Relaxed point defects in SnGe9 (P-1)

Each is one defect in a periodic cell, named by the atoms that it adds and removes. Nearby atoms may have rearranged, and its site needn't be the most stable one. Unless it was free, the lattice is the bulk crystal's, which may come from another functional.

One Sn vacancy (Ge54Sn5, charge -2), loosely relaxed in r2SCAN+rVV10:
59
Lattice="-8.2072 6.9332 0.0028 -3.5151 2.9687 -9.7136 -4.6909 -13.8661 -0.0014" pbc="T T T"
Ge -13.869 -4.272 -9.398
Ge -7.103 -4.321 -9.413
Ge -8.159 2.702 -9.353
Sn -15.224 -2.042 -9.131
Sn -8.269 -1.998 -9.088
Sn -9.394 5 -9.131
Ge -10.465 -6.835 -8.489
Ge -10.768 -2.509 -8.422
Ge -9.533 -9.167 -8.332
Ge -11.875 4.535 -8.316
Ge -11.726 -0.279 -7.995
Ge -4.694 -0.204 -7.991
Ge -8.048 6.445 -7.395
Ge -14.065 -0.539 -7.295
Ge -7.024 -0.544 -7.285
Ge -14.03 -5.343 -7.178
Ge -7.036 -5.315 -7.141
Ge -8.212 1.596 -7.121
Ge -9.392 -5.764 -6.485
Ge -10.552 1.15 -6.365
Ge -3.486 1.25 -6.419
Ge -10.549 -3.594 -6.214
Ge -11.722 3.34 -6.167
Ge -4.694 3.413 -6.194
Ge -5.864 -3.953 -5.456
Ge -12.901 -3.948 -5.461
Ge -7.038 3.009 -5.476
Ge -5.878 -8.719 -5.17
Ge -7.028 -1.791 -5.159
Ge -8.142 5.204 -5.236
Ge -10.528 4.823 -4.58
Ge -9.395 -2.219 -4.517
Ge -8.218 -9.15 -4.447
Ge -9.327 -6.938 -4.293
Ge -10.586 -0.07 -4.178
Ge -3.48 0.071 -4.233
Ge -11.669 -7.291 -3.54
Ge -5.833 -0.346 -3.542
Ge -4.758 -7.388 -3.406
Ge -12.93 -5.175 -3.302
Ge -5.929 -5.202 -3.316
Ge -7.019 1.812 -3.303
Ge -9.39 1.388 -2.579
Ge -8.226 -5.668 -2.475
Ge -2.372 -3.4 -2.459
Ge -2.392 1.537 -2.54
Ge -9.414 -3.49 -2.4
Ge -7.959 -10.001 -2.082
Ge -4.7 -3.773 -1.732
Ge -11.783 -3.702 -1.699
Ge -5.719 3.237 -1.75
Ge -5.732 -1.579 -1.404
Ge -6.893 5.349 -1.392
Ge -5.029 -8.669 -1.223
Sn -8.203 -2.011 -0.604
Sn -1.167 -1.969 -0.617
Ge -7.928 -7.235 -0.44
Ge -9.476 0.264 -0.371
Ge -2.362 0.34 -0.353

One Sn vacancy (Ge54Sn5, charge -4), loosely relaxed in r2SCAN+rVV10:
59
Lattice="-8.2072 6.9332 0.0028 -3.5151 2.9687 -9.7136 -4.6909 -13.8661 -0.0014" pbc="T T T"
Ge -13.86 -4.275 -9.407
Ge -7.075 -4.336 -9.436
Ge -8.144 2.713 -9.354
Sn -15.215 -2.021 -9.14
Sn -8.246 -2.011 -9.087
Sn -9.388 5.017 -9.108
Ge -10.533 -6.841 -8.556
Ge -10.74 -2.514 -8.424
Ge -9.51 -9.162 -8.327
Ge -11.844 4.542 -8.315
Ge -11.714 -0.275 -8.004
Ge -4.695 -0.202 -7.996
Ge -8.02 6.451 -7.354
Ge -14.043 -0.544 -7.286
Ge -7.012 -0.542 -7.282
Ge -14.041 -5.341 -7.178
Ge -7.043 -5.325 -7.161
Ge -8.199 1.605 -7.132
Ge -9.403 -5.782 -6.525
Ge -10.524 1.161 -6.374
Ge -3.481 1.251 -6.415
Ge -10.557 -3.604 -6.213
Ge -11.74 3.336 -6.175
Ge -4.695 3.42 -6.192
Ge -5.872 -3.962 -5.456
Ge -12.906 -3.947 -5.459
Ge -7.032 3.001 -5.454
Ge -5.87 -8.707 -5.158
Ge -7.026 -1.79 -5.165
Ge -8.172 5.192 -5.224
Ge -10.541 4.803 -4.558
Ge -9.38 -2.223 -4.517
Ge -8.208 -9.141 -4.424
Ge -9.348 -6.929 -4.316
Ge -10.573 -0.061 -4.208
Ge -3.483 0.069 -4.235
Ge -11.683 -7.289 -3.535
Ge -5.827 -0.356 -3.534
Ge -4.706 -7.386 -3.396
Ge -5.926 -5.211 -3.327
Ge -12.926 -5.15 -3.288
Ge -7.037 1.792 -3.297
Ge -9.376 1.371 -2.571
Ge -8.219 -5.68 -2.483
Ge -2.381 -3.419 -2.454
Ge -2.389 1.544 -2.532
Ge -9.429 -3.501 -2.404
Ge -8.004 -10.005 -2.057
Ge -5.724 3.216 -1.752
Ge -4.699 -3.781 -1.725
Ge -11.791 -3.639 -1.692
Ge -5.738 -1.581 -1.397
Ge -6.901 5.343 -1.395
Ge -5.133 -8.621 -1.217
Sn -8.204 -2.006 -0.611
Sn -1.161 -1.974 -0.623
Ge -7.928 -7.249 -0.443
Ge -9.481 0.272 -0.354
Ge -2.359 0.339 -0.352

One Sn vacancy (Ge54Sn5, charge -1, atomic moments summing to 0.6 μB), loosely relaxed in r2SCAN+rVV10:
59
Lattice="-8.2072 6.9332 0.0028 -3.5151 2.9687 -9.7136 -4.6909 -13.8661 -0.0014" pbc="T T T"
Ge -13.868 -4.289 -9.391
Ge -7.119 -4.315 -9.418
Ge -8.155 2.697 -9.354
Sn -15.211 -2.029 -9.141
Sn -8.257 -1.984 -9.085
Sn -9.404 4.987 -9.127
Ge -9.523 -9.166 -8.352
Ge -10.552 -6.85 -8.438
Ge -10.744 -2.476 -8.388
Ge -11.885 4.525 -8.32
Ge -11.732 -0.261 -7.994
Ge -4.688 -0.209 -7.982
Ge -8.1 6.427 -7.361
Ge -14.066 -0.537 -7.303
Ge -7.018 -0.538 -7.283
Ge -14.042 -5.341 -7.162
Ge -7.048 -5.323 -7.153
Ge -8.206 1.598 -7.122
Ge -9.4 -5.753 -6.486
Ge -10.541 1.154 -6.372
Ge -3.493 1.256 -6.417
Ge -10.548 -3.587 -6.195
Ge -11.732 3.327 -6.167
Ge -4.698 3.422 -6.183
Ge -5.879 -3.95 -5.472
Ge -12.901 -3.945 -5.463
Ge -7.039 3.009 -5.472
Ge -5.873 -8.717 -5.185
Ge -7.025 -1.788 -5.158
Ge -8.158 5.187 -5.213
Ge -10.541 4.808 -4.58
Ge -9.386 -2.218 -4.51
Ge -8.202 -9.151 -4.437
Ge -9.338 -6.961 -4.29
Ge -10.552 -0.057 -4.19
Ge -3.486 0.051 -4.245
Ge -11.677 -7.295 -3.54
Ge -4.737 -7.347 -3.472
Ge -5.832 -0.348 -3.542
Ge -12.933 -5.181 -3.314
Ge -5.926 -5.183 -3.323
Ge -7.002 1.814 -3.299
Ge -9.376 1.395 -2.577
Ge -2.385 1.487 -2.555
Ge -8.225 -5.682 -2.486
Ge -2.366 -3.4 -2.453
Ge -9.43 -3.485 -2.386
Ge -7.918 -10.068 -2.084
Ge -4.697 -3.768 -1.732
Ge -11.817 -3.7 -1.707
Ge -5.705 3.235 -1.737
Ge -5.729 -1.576 -1.405
Ge -6.876 5.345 -1.393
Ge -5.017 -8.595 -1.313
Sn -8.203 -2.009 -0.606
Sn -1.152 -1.981 -0.611
Ge -7.9 -7.193 -0.374
Ge -9.487 0.259 -0.377
Ge -2.356 0.325 -0.354

One Sn vacancy (Ge54Sn5, charge -3, atomic moments summing to 0.7 μB), loosely relaxed in r2SCAN+rVV10:
59
Lattice="-8.2072 6.9332 0.0028 -3.5151 2.9687 -9.7136 -4.6909 -13.8661 -0.0014" pbc="T T T"
Ge -13.865 -4.276 -9.406
Ge -7.093 -4.325 -9.422
Ge -8.154 2.704 -9.351
Sn -15.214 -2.029 -9.136
Sn -8.254 -1.998 -9.093
Sn -9.391 5.006 -9.116
Ge -10.5 -6.836 -8.542
Ge -10.748 -2.518 -8.427
Ge -9.518 -9.164 -8.329
Ge -11.859 4.538 -8.316
Ge -11.72 -0.282 -8.005
Ge -4.696 -0.206 -7.993
Ge -8.031 6.453 -7.378
Ge -14.053 -0.539 -7.289
Ge -7.019 -0.545 -7.284
Ge -14.037 -5.34 -7.179
Ge -7.041 -5.32 -7.151
Ge -8.207 1.596 -7.123
Ge -9.4 -5.777 -6.511
Ge -10.541 1.149 -6.371
Ge -3.486 1.251 -6.42
Ge -10.555 -3.602 -6.212
Ge -11.73 3.337 -6.171
Ge -4.694 3.419 -6.19
Ge -12.905 -3.95 -5.46
Ge -5.868 -3.956 -5.458
Ge -7.037 3.005 -5.465
Ge -5.873 -8.716 -5.165
Ge -7.025 -1.789 -5.16
Ge -8.158 5.199 -5.233
Ge -10.535 4.816 -4.568
Ge -9.385 -2.225 -4.516
Ge -8.21 -9.145 -4.428
Ge -9.342 -6.934 -4.307
Ge -10.577 -0.067 -4.189
Ge -3.482 0.075 -4.233
Ge -11.681 -7.29 -3.538
Ge -5.83 -0.349 -3.538
Ge -4.734 -7.384 -3.403
Ge -12.928 -5.161 -3.294
Ge -5.928 -5.201 -3.321
Ge -7.023 1.806 -3.298
Ge -9.377 1.381 -2.573
Ge -8.224 -5.677 -2.479
Ge -2.372 -3.409 -2.456
Ge -2.39 1.541 -2.529
Ge -9.425 -3.497 -2.398
Ge -7.973 -9.997 -2.055
Ge -4.697 -3.771 -1.733
Ge -11.794 -3.665 -1.694
Ge -5.717 3.228 -1.745
Ge -5.737 -1.578 -1.401
Ge -6.899 5.344 -1.396
Ge -5.091 -8.638 -1.218
Sn -8.205 -2.006 -0.609
Sn -1.163 -1.975 -0.618
Ge -7.923 -7.257 -0.447
Ge -9.482 0.268 -0.362
Ge -2.361 0.333 -0.347

One Ge vacancy (Ge53Sn6, charge -2), loosely relaxed in r2SCAN+rVV10:
59
Lattice="-8.2072 6.9332 0.0028 -3.5151 2.9687 -9.7136 -4.6909 -13.8661 -0.0014" pbc="T T T"
Ge -13.998 -4.257 -9.354
Ge -8.174 2.676 -9.35
Sn -7.838 -2.357 -9.121
Sn -15.202 -1.945 -9.108
Sn -9.482 4.926 -9.1
Ge -10.506 -2.444 -8.357
Ge -11.99 4.486 -8.376
Ge -9.473 -9.298 -8.31
Ge -10.552 -7.12 -8.01
Ge -11.661 -0.239 -8.037
Ge -4.693 -0.208 -7.969
Ge -7.055 -5.134 -7.498
Ge -7.017 -0.587 -7.3
Ge -14.019 -0.446 -7.291
Ge -8.188 6.369 -7.299
Ge -14.049 -5.343 -7.137
Ge -8.197 1.568 -7.146
Ge -9.271 -5.735 -6.408
Ge -10.524 1.21 -6.419
Ge -3.481 1.22 -6.392
Ge -10.549 -3.611 -6.187
Ge -11.798 3.335 -6.206
Ge -4.711 3.353 -6.173
Ge -5.935 -4.016 -5.508
Ge -12.903 -3.932 -5.472
Ge -7.045 2.954 -5.443
Ge -5.848 -8.681 -5.179
Ge -7.02 -1.808 -5.168
Ge -8.208 5.129 -5.176
Ge -10.582 4.765 -4.58
Ge -8.2 -9.102 -4.529
Ge -9.383 -2.165 -4.543
Ge -9.37 -6.94 -4.262
Ge -10.558 0.003 -4.275
Ge -3.52 -0.005 -4.249
Ge -11.706 -7.306 -3.541
Ge -5.858 -0.391 -3.509
Ge -4.655 -7.356 -3.443
Ge -12.927 -5.163 -3.327
Ge -5.887 -5.189 -3.326
Ge -7.074 1.768 -3.274
Ge -8.21 -5.558 -2.569
Ge -2.349 1.371 -2.576
Ge -2.45 -3.399 -2.463
Ge -9.451 1.385 -2.543
Ge -8.172 -10.323 -2.399
Ge -9.442 -3.433 -2.438
Ge -11.777 -3.697 -1.728
Ge -5.82 3.194 -1.692
Ge -4.749 -3.824 -1.624
Ge -6.921 5.355 -1.399
Ge -5.843 -1.585 -1.35
Ge -4.209 -8.295 -1.139
Sn -6.812 -8.873 -0.624
Sn -1.181 -2.012 -0.612
Sn -8.394 -1.884 -0.585
Ge -8.208 -6.669 -0.363
Ge -2.388 0.297 -0.351
Ge -9.994 0.339 -0.334

One Ge vacancy (Ge53Sn6, charge -4), loosely relaxed in r2SCAN+rVV10:
59
Lattice="-8.2072 6.9332 0.0028 -3.5151 2.9687 -9.7136 -4.6909 -13.8661 -0.0014" pbc="T T T"
Ge -14.023 -4.232 -9.37
Ge -8.167 2.669 -9.358
Sn -7.952 -2.499 -9.178
Sn -15.22 -1.91 -9.118
Sn -9.432 4.949 -9.085
Ge -10.539 -2.35 -8.356
Ge -11.913 4.468 -8.385
Ge -9.476 -9.286 -8.318
Ge -10.539 -7.091 -8.005
Ge -4.709 -0.254 -7.98
Ge -11.74 -0.227 -8.019
Ge -7.01 -5.099 -7.54
Ge -7.062 -0.651 -7.379
Ge -5.869 -7.349 -7.268
Ge -8.162 6.405 -7.285
Ge -8.194 1.536 -7.156
Ge -14.061 -5.322 -7.148
Ge -9.236 -5.682 -6.437
Ge -10.533 1.196 -6.404
Ge -3.492 1.195 -6.404
Ge -10.565 -3.586 -6.22
Ge -11.767 3.348 -6.189
Ge -4.711 3.342 -6.187
Ge -5.922 -4.007 -5.519
Ge -12.908 -3.922 -5.466
Ge -7.05 2.947 -5.459
Ge -5.857 -8.677 -5.186
Ge -7.022 -1.803 -5.201
Ge -8.194 5.145 -5.176
Ge -8.212 -9.106 -4.537
Ge -9.385 -2.178 -4.541
Ge -10.554 4.744 -4.537
Ge -9.356 -6.917 -4.285
Ge -3.504 -0.021 -4.252
Ge -10.56 -0.009 -4.244
Ge -11.699 -7.28 -3.543
Ge -5.844 -0.406 -3.521
Ge -4.681 -7.35 -3.439
Ge -5.874 -5.16 -3.331
Ge -12.915 -5.12 -3.299
Ge -7.1 1.731 -3.301
Ge -8.206 -5.55 -2.564
Ge -2.349 1.377 -2.575
Ge -9.412 1.295 -2.464
Ge -8.22 -10.337 -2.409
Ge -2.406 -3.472 -2.446
Ge -9.425 -3.411 -2.41
Ge -11.781 -3.589 -1.706
Ge -5.853 3.165 -1.717
Ge -4.692 -3.837 -1.611
Ge -5.778 -1.635 -1.378
Ge -6.924 5.351 -1.412
Ge -4.307 -8.174 -1.077
Sn -6.866 -8.884 -0.652
Sn -1.173 -2.028 -0.612
Sn -8.29 -1.864 -0.587
Ge -2.387 0.284 -0.351
Ge -8.23 -6.652 -0.338
Ge -9.964 0.221 -0.217

One Ge vacancy (Ge53Sn6, charge -3, atomic moments summing to 0.6 μB), loosely relaxed in r2SCAN+rVV10:
59
Lattice="-8.2072 6.9332 0.0028 -3.5151 2.9687 -9.7136 -4.6909 -13.8661 -0.0014" pbc="T T T"
Ge -14.009 -4.245 -9.362
Ge -8.173 2.673 -9.352
Sn -7.894 -2.437 -9.157
Sn -15.211 -1.927 -9.111
Sn -9.457 4.938 -9.091
Ge -10.525 -2.398 -8.355
Ge -11.95 4.485 -8.377
Ge -9.475 -9.292 -8.316
Ge -10.546 -7.107 -8.008
Ge -11.701 -0.234 -8.023
Ge -4.705 -0.228 -7.974
Ge -7.026 -5.119 -7.518
Ge -7.045 -0.624 -7.346
Ge -14.05 -0.433 -7.273
Ge -8.176 6.388 -7.291
Ge -8.196 1.548 -7.15
Ge -14.057 -5.332 -7.143
Ge -9.251 -5.711 -6.424
Ge -10.529 1.204 -6.409
Ge -3.489 1.209 -6.397
Ge -10.556 -3.601 -6.203
Ge -11.782 3.343 -6.198
Ge -4.712 3.349 -6.181
Ge -5.927 -4.013 -5.51
Ge -12.905 -3.929 -5.469
Ge -7.048 2.951 -5.454
Ge -5.852 -8.681 -5.18
Ge -7.022 -1.806 -5.188
Ge -8.2 5.138 -5.176
Ge -10.567 4.756 -4.56
Ge -8.206 -9.104 -4.534
Ge -9.384 -2.173 -4.542
Ge -9.362 -6.928 -4.274
Ge -10.56 -0.004 -4.258
Ge -3.513 -0.013 -4.251
Ge -11.701 -7.291 -3.542
Ge -5.853 -0.399 -3.517
Ge -4.668 -7.355 -3.439
Ge -5.88 -5.175 -3.326
Ge -12.921 -5.142 -3.312
Ge -7.085 1.752 -3.289
Ge -8.208 -5.556 -2.566
Ge -2.35 1.375 -2.575
Ge -2.427 -3.434 -2.456
Ge -9.429 1.343 -2.508
Ge -8.198 -10.329 -2.404
Ge -9.436 -3.425 -2.424
Ge -11.782 -3.641 -1.715
Ge -5.837 3.181 -1.704
Ge -4.719 -3.827 -1.618
Ge -5.813 -1.61 -1.365
Ge -6.923 5.354 -1.406
Ge -4.255 -8.231 -1.105
Sn -6.837 -8.881 -0.639
Sn -1.177 -2.019 -0.612
Sn -8.344 -1.88 -0.585
Ge -8.217 -6.662 -0.351
Ge -2.39 0.29 -0.351
Ge -9.965 0.287 -0.279

One interstitial Sn atom (Ge54Sn7, charge +2), loosely relaxed in r2SCAN+rVV10:
61
Lattice="-8.2072 6.9332 0.0028 -3.5151 2.9687 -9.7136 -4.6909 -13.8661 -0.0014" pbc="T T T"
Ge -13.99 -4.275 -9.353
Sn -6.725 -4.225 -9.403
Ge -8.121 2.67 -9.371
Sn -15.198 -1.975 -9.131
Sn -8.179 -1.784 -9.098
Sn -9.291 4.981 -9.104
Ge -9.376 -4.539 -8.721
Ge -9.435 -9.339 -8.371
Ge -10.694 -2.231 -8.286
Ge -11.724 4.604 -8.286
Ge -10.501 -7.176 -7.971
Ge -4.649 -0.195 -8.004
Ge -11.755 -0.06 -7.988
Ge -14.026 -0.564 -7.267
Ge -8.122 6.415 -7.27
Ge -14.025 -5.341 -7.151
Ge -6.933 -0.483 -7.223
Ge -8.15 1.63 -7.148
Ge -6.973 -5.373 -6.991
Ge -10.459 1.236 -6.382
Ge -3.443 1.212 -6.416
Ge -9.322 -5.769 -6.268
Ge -11.699 3.344 -6.189
Ge -4.669 3.343 -6.243
Ge -10.566 -3.563 -6.141
Ge -12.903 -3.967 -5.462
Ge -6.984 3.02 -5.503
Ge -5.803 -3.92 -5.413
Ge -5.825 -8.739 -5.179
Ge -6.98 -1.778 -5.163
Ge -8.158 5.147 -5.188
Ge -8.182 -9.121 -4.604
Ge -10.511 4.761 -4.576
Ge -9.325 -2.155 -4.545
Ge -10.505 -0.019 -4.271
Ge -3.47 -0.037 -4.306
Ge -9.355 -7.016 -4.16
Ge -4.645 -7.296 -3.581
Ge -5.789 -0.356 -3.554
Ge -11.696 -7.333 -3.519
Ge -7.017 1.771 -3.403
Ge -12.906 -5.203 -3.343
Ge -5.84 -5.162 -3.306
Ge -9.317 1.418 -2.678
Ge -8.313 -10.516 -2.608
Ge -8.162 -5.544 -2.581
Ge -2.311 1.294 -2.608
Ge -9.394 -3.425 -2.462
Ge -2.307 -3.402 -2.47
Ge -11.692 -3.804 -1.756
Ge -4.605 -3.726 -1.771
Ge -5.878 3.146 -1.742
Ge -4.602 -8.584 -1.505
Ge -5.677 -1.576 -1.439
Ge -6.882 5.337 -1.403
Sn -7.151 -9.101 -0.773
Sn -8.111 -2.014 -0.668
Sn -1.118 -2 -0.616
Ge -9.073 0.396 -0.484
Ge -8.24 -6.613 -0.365
Ge -2.364 0.269 -0.382

One interstitial Sn atom (Ge54Sn7, charge -2), loosely relaxed in r2SCAN+rVV10:
61
Lattice="-8.2072 6.9332 0.0028 -3.5151 2.9687 -9.7136 -4.6909 -13.8661 -0.0014" pbc="T T T"
Ge -14.014 -4.337 -9.403
Ge -6.965 -4.314 -9.381
Ge -8.119 2.646 -9.406
Sn -8.331 -2.12 -9.157
Sn -15.193 -2.01 -9.125
Sn -9.388 4.914 -9.109
Ge -10.894 -2.347 -8.43
Ge -9.446 -9.349 -8.32
Ge -11.846 4.532 -8.332
Ge -10.553 -7.204 -7.999
Ge -4.656 -0.223 -8.02
Ge -12.127 0.952 -7.712
Ge -6.963 -0.667 -7.375
Ge -14.032 -0.507 -7.32
Ge -8.163 6.346 -7.287
Ge -14.048 -5.37 -7.161
Ge -7.984 1.576 -7.195
Ge -7.142 -5.387 -7.149
Sn -10.059 -0.301 -6.828
Ge -9.409 -5.783 -6.386
Ge -3.476 1.195 -6.403
Ge -10.555 -3.638 -6.289
Ge -11.88 3.147 -6.331
Ge -4.648 3.342 -6.184
Ge -12.863 -3.975 -5.493
Ge -5.965 -3.989 -5.477
Ge -9.828 2.107 -5.354
Ge -6.974 3.006 -5.436
Ge -5.801 -8.734 -5.231
Ge -7.021 -1.802 -5.18
Ge -8.242 5.129 -5.162
Ge -10.676 4.801 -4.68
Ge -8.132 -9.142 -4.562
Ge -9.339 -2.336 -4.523
Ge -9.345 -7.022 -4.281
Ge -3.505 0.026 -4.243
Ge -10.456 -0.149 -4.067
Ge -11.675 -7.35 -3.56
Ge -4.64 -7.343 -3.548
Ge -5.831 -0.394 -3.525
Ge -12.904 -5.211 -3.364
Ge -5.896 -5.216 -3.341
Ge -7.057 1.739 -3.305
Ge -8.19 -5.71 -2.564
Ge -2.322 1.362 -2.587
Ge -8.201 -10.402 -2.468
Ge -2.411 -3.377 -2.537
Ge -9.38 1.433 -2.499
Ge -9.343 -3.577 -2.406
Ge -11.679 -3.825 -1.757
Ge -4.677 -3.813 -1.734
Ge -5.82 3.143 -1.722
Ge -4.529 -8.584 -1.438
Ge -5.759 -1.643 -1.406
Ge -6.94 5.296 -1.435
Sn -6.96 -9.061 -0.639
Sn -8.203 -2.077 -0.569
Sn -1.187 -2.023 -0.649
Ge -8.232 -6.85 -0.408
Ge -9.411 0.253 -0.385
Ge -2.355 0.288 -0.385

One interstitial Sn atom (Ge54Sn7, charge -4), loosely relaxed in r2SCAN+rVV10:
61
Lattice="-8.2072 6.9332 0.0028 -3.5151 2.9687 -9.7136 -4.6909 -13.8661 -0.0014" pbc="T T T"
Ge -14.299 1.739 -9.575
Ge -14.036 -4.251 -9.367
Ge -8.182 2.675 -9.403
Sn -8.185 -1.495 -9.183
Sn -15.236 -1.933 -9.122
Sn -9.523 4.905 -9.095
Sn -8.559 -4.131 -8.664
Ge -9.471 -9.299 -8.323
Ge -10.736 -2.182 -8.273
Ge -12.01 4.5 -8.333
Ge -11.832 -0.079 -8.021
Ge -10.561 -7.142 -7.946
Ge -4.649 -0.17 -7.904
Ge -8.203 6.378 -7.332
Ge -14.07 -0.6 -7.155
Ge -6.972 -0.374 -7.189
Ge -14.025 -5.316 -7.149
Ge -8.219 1.7 -7.134
Ge -7.093 -5.415 -6.957
Ge -10.535 1.218 -6.394
Ge -3.436 1.288 -6.389
Ge -9.413 -5.87 -6.162
Ge -10.516 -3.602 -6.216
Ge -11.765 3.342 -6.18
Ge -4.687 3.39 -6.175
Ge -7.04 3.047 -5.475
Ge -12.84 -4.02 -5.42
Ge -5.865 -3.97 -5.414
Ge -7.053 -1.797 -5.196
Ge -8.198 5.167 -5.212
Ge -5.846 -8.83 -5.092
Ge -10.552 4.823 -4.608
Ge -9.382 -2.219 -4.519
Ge -8.2 -9.197 -4.426
Ge -10.493 -0.017 -4.268
Ge -3.495 0.044 -4.282
Ge -9.427 -7.101 -4.08
Ge -4.61 -7.334 -3.56
Ge -5.84 -0.302 -3.621
Ge -11.757 -7.444 -3.448
Ge -7.12 1.793 -3.376
Ge -12.932 -5.313 -3.326
Ge -5.87 -5.222 -3.289
Ge -8.2 -5.606 -2.556
Ge -10.511 3.509 -2.58
Ge -9.373 1.319 -2.501
Ge -2.351 1.339 -2.543
Ge -9.303 -3.451 -2.392
Ge -8.233 -10.399 -2.3
Ge -4.644 -3.607 -1.918
Ge -11.656 -3.896 -1.829
Ge -5.889 3.107 -1.722
Ge -4.406 -8.614 -1.478
Ge -5.784 -1.515 -1.522
Ge -6.986 5.251 -1.316
Sn -1.241 -2.082 -0.576
Sn -8.266 -1.741 -0.631
Sn -6.899 -8.844 -0.548
Ge -8.256 -6.573 -0.308
Ge -2.39 0.26 -0.33
Ge -2.18 -5.787 -0.192

One interstitial Sn atom (Ge54Sn7, charge +1, atomic moments summing to 0.6 μB), loosely relaxed in r2SCAN+rVV10:
61
Lattice="-8.2072 6.9332 0.0028 -3.5151 2.9687 -9.7136 -4.6909 -13.8661 -0.0014" pbc="T T T"
Sn -6.734 -4.253 -9.399
Ge -14.01 -4.249 -9.357
Ge -8.112 2.666 -9.374
Sn -15.215 -1.953 -9.122
Sn -8.166 -1.804 -9.115
Sn -9.287 4.977 -9.105
Ge -9.363 -4.456 -8.6
Ge -9.446 -9.329 -8.359
Ge -10.706 -2.218 -8.358
Ge -11.723 4.598 -8.296
Ge -10.523 -7.162 -8.002
Ge -4.65 -0.201 -8.004
Ge -11.756 -0.061 -7.976
Ge -8.13 6.42 -7.267
Ge -14.033 -5.335 -7.158
Ge -14.01 -0.576 -7.245
Ge -6.938 -0.498 -7.232
Ge -8.142 1.625 -7.148
Ge -6.952 -5.384 -6.993
Ge -10.455 1.244 -6.384
Ge -3.444 1.204 -6.414
Ge -9.317 -5.777 -6.304
Ge -10.571 -3.558 -6.167
Ge -4.662 3.338 -6.239
Ge -11.692 3.354 -6.188
Ge -12.898 -3.982 -5.458
Ge -6.982 3.026 -5.501
Ge -5.79 -3.928 -5.41
Ge -5.819 -8.761 -5.17
Ge -6.978 -1.789 -5.167
Ge -8.16 5.154 -5.183
Ge -8.171 -9.139 -4.591
Ge -9.33 -2.161 -4.556
Ge -10.508 4.763 -4.567
Ge -10.51 -0.019 -4.279
Ge -3.468 -0.035 -4.294
Ge -9.349 -7.023 -4.185
Ge -4.645 -7.303 -3.576
Ge -5.793 -0.356 -3.557
Ge -11.684 -7.347 -3.514
Ge -7.02 1.776 -3.401
Ge -12.893 -5.22 -3.335
Ge -5.854 -5.168 -3.309
Ge -9.318 1.405 -2.676
Ge -8.287 -10.482 -2.572
Ge -8.185 -5.552 -2.597
Ge -2.309 1.311 -2.605
Ge -9.397 -3.425 -2.47
Ge -2.314 -3.415 -2.472
Ge -11.696 -3.795 -1.758
Ge -4.615 -3.73 -1.784
Ge -5.862 3.143 -1.743
Ge -4.612 -8.581 -1.499
Ge -5.677 -1.576 -1.445
Ge -6.88 5.327 -1.394
Sn -7.138 -9.042 -0.746
Sn -8.112 -2.021 -0.666
Sn -1.12 -2.01 -0.621
Ge -9.091 0.383 -0.48
Ge -8.257 -6.615 -0.388
Ge -2.353 0.27 -0.383

One interstitial Sn atom (Ge54Sn7, charge -1, atomic moments summing to 0.6 μB), loosely relaxed in r2SCAN+rVV10:
61
Lattice="-8.2072 6.9332 0.0028 -3.5151 2.9687 -9.7136 -4.6909 -13.8661 -0.0014" pbc="T T T"
Ge -14.03 -4.325 -9.399
Ge -6.979 -4.332 -9.38
Ge -8.107 2.665 -9.439
Sn -8.289 -2.103 -9.172
Sn -15.197 -1.993 -9.121
Sn -9.381 4.915 -9.123
Ge -10.841 -2.327 -8.422
Ge -9.447 -9.339 -8.322
Ge -11.832 4.526 -8.35
Ge -10.568 -7.204 -7.997
Ge -4.642 -0.232 -8.048
Ge -12.052 0.873 -7.669
Ge -6.934 -0.656 -7.378
Ge -14.035 -0.51 -7.29
Ge -8.178 6.348 -7.299
Ge -14.061 -5.373 -7.166
Ge -7.145 -5.392 -7.152
Ge -7.97 1.587 -7.24
Sn -9.963 -0.317 -6.749
Ge -9.423 -5.764 -6.406
Ge -3.482 1.182 -6.417
Ge -10.577 -3.605 -6.255
Ge -11.885 3.17 -6.333
Ge -4.653 3.331 -6.201
Ge -12.891 -3.98 -5.49
Ge -5.971 -3.998 -5.481
Ge -6.97 2.986 -5.441
Ge -9.793 2.137 -5.331
Ge -5.823 -8.743 -5.213
Ge -7.022 -1.806 -5.19
Ge -8.239 5.112 -5.186
Ge -10.658 4.769 -4.65
Ge -8.163 -9.132 -4.578
Ge -9.335 -2.319 -4.485
Ge -9.373 -7.01 -4.299
Ge -3.518 0.007 -4.265
Ge -10.493 -0.144 -4.034
Ge -11.695 -7.353 -3.567
Ge -4.673 -7.346 -3.536
Ge -5.839 -0.404 -3.535
Ge -12.905 -5.213 -3.369
Ge -5.911 -5.217 -3.343
Ge -7.05 1.731 -3.304
Ge -8.208 -5.713 -2.574
Ge -2.324 1.365 -2.613
Ge -8.214 -10.389 -2.481
Ge -2.401 -3.4 -2.512
Ge -9.365 1.415 -2.489
Ge -9.351 -3.582 -2.38
Ge -11.69 -3.825 -1.756
Ge -4.68 -3.815 -1.751
Ge -5.822 3.147 -1.729
Ge -4.549 -8.593 -1.434
Ge -5.748 -1.643 -1.415
Ge -6.933 5.3 -1.446
Sn -1.174 -2.002 -0.659
Sn -6.98 -9.048 -0.627
Sn -8.188 -2.07 -0.557
Ge -8.252 -6.818 -0.399
Ge -9.425 0.237 -0.371
Ge -2.341 0.306 -0.402
